Relaxed structures: GaAs/In0.125Al0.5Ga0.375As on GaAs(001)

Each layer is strained to the substrate's lattice, and an alloy is one quasirandom cell.

A superlattice of the two layers (Al14As48Ga31In3), relaxed in r2SCAN:
96
Lattice="7.9917 0 0 0 7.9917 0 0 0 34.2629" pbc="T T T"
Ga 3.997 -0.001 0.683
Ga 3.998 3.995 0.717
Ga 7.99 3.995 0.673
Ga 7.99 7.991 0.666
As 1.993 0.001 2.091
As 5.998 -0.001 2.092
As 1.988 3.994 2.104
As 6.004 3.995 2.106
Ga 1.994 1.995 3.511
Ga 5.998 1.995 3.511
Ga 1.994 5.996 3.51
Ga 5.997 5.996 3.511
As 0 1.996 4.927
As 3.996 1.997 4.922
As 0 5.995 4.926
As 3.996 5.994 4.921
Ga 0 0 6.337
Ga 3.996 0 6.337
Ga 0 3.996 6.337
Ga 3.996 3.996 6.337
As 1.995 0 7.748
As 5.997 0 7.748
As 1.997 3.995 7.752
As 5.995 3.996 7.752
Ga 1.994 1.995 9.163
Ga 5.998 1.995 9.163
Ga 1.994 5.996 9.163
Ga 5.998 5.996 9.163
As 0 1.996 10.586
As 3.996 1.989 10.566
As 0 5.995 10.585
As 3.996 6.002 10.565
Ga 0 0 12.006
Ga 3.996 0 11.991
Ga 0 3.996 12.001
Ga 3.996 3.996 11.956
As 2.006 -0.001 13.416
As 5.986 0 13.416
As 2.023 3.996 13.387
As 5.969 3.996 13.387
Ga 2.024 2.01 14.815
Ga 5.968 2.009 14.815
Ga 2.025 5.982 14.817
Ga 5.969 5.982 14.815
As 0 2.082 16.172
As 0 5.908 16.173
As 3.996 1.996 16.285
As 3.998 5.997 16.287
In 0 0 17.704
Al 3.996 0.003 17.72
Al -0.001 3.994 17.661
Al 3.995 3.996 17.708
As 1.972 3.997 19.108
As 6.017 4.005 19.107
As 2.089 -0.001 19.236
As 5.904 0.001 19.235
Al 1.989 2.033 20.577
Ga 6.001 2.038 20.583
Al 1.989 5.96 20.584
Al 6.002 5.964 20.588
As 0.001 2.001 22.03
As 3.99 2.108 21.957
As 3.995 5.881 21.956
As 0 5.996 22.031
In 3.993 0 23.458
Ga 7.989 0.004 23.476
Al 3.996 3.995 23.463
Ga 7.99 3.996 23.469
As 2.012 4.003 24.882
As 5.981 3.996 24.882
As 1.906 0.001 24.992
As 6.079 0 24.989
Ga 1.995 2.035 26.343
Ga 5.998 2.031 26.347
Al 1.996 5.965 26.349
Ga 5.999 5.96 26.348
As 0.001 2.109 27.742
As 0.004 5.875 27.741
As 3.996 2.001 27.782
As 3.996 5.993 27.783
Al 3.999 0.002 29.216
Al 3.997 3.996 29.216
In 0.001 7.989 29.232
Al 7.989 3.993 29.263
As 2.01 3.996 30.663
As 5.981 3.997 30.666
As 2.105 7.99 30.744
As 5.893 7.988 30.744
Al 2.018 2.015 32.109
Ga 5.972 2.014 32.12
Al 2.02 5.975 32.116
Al 5.973 5.975 32.12
As 0.003 2 33.507
As 0.001 5.99 33.506
As 3.991 2.016 33.553
As 3.996 5.974 33.552
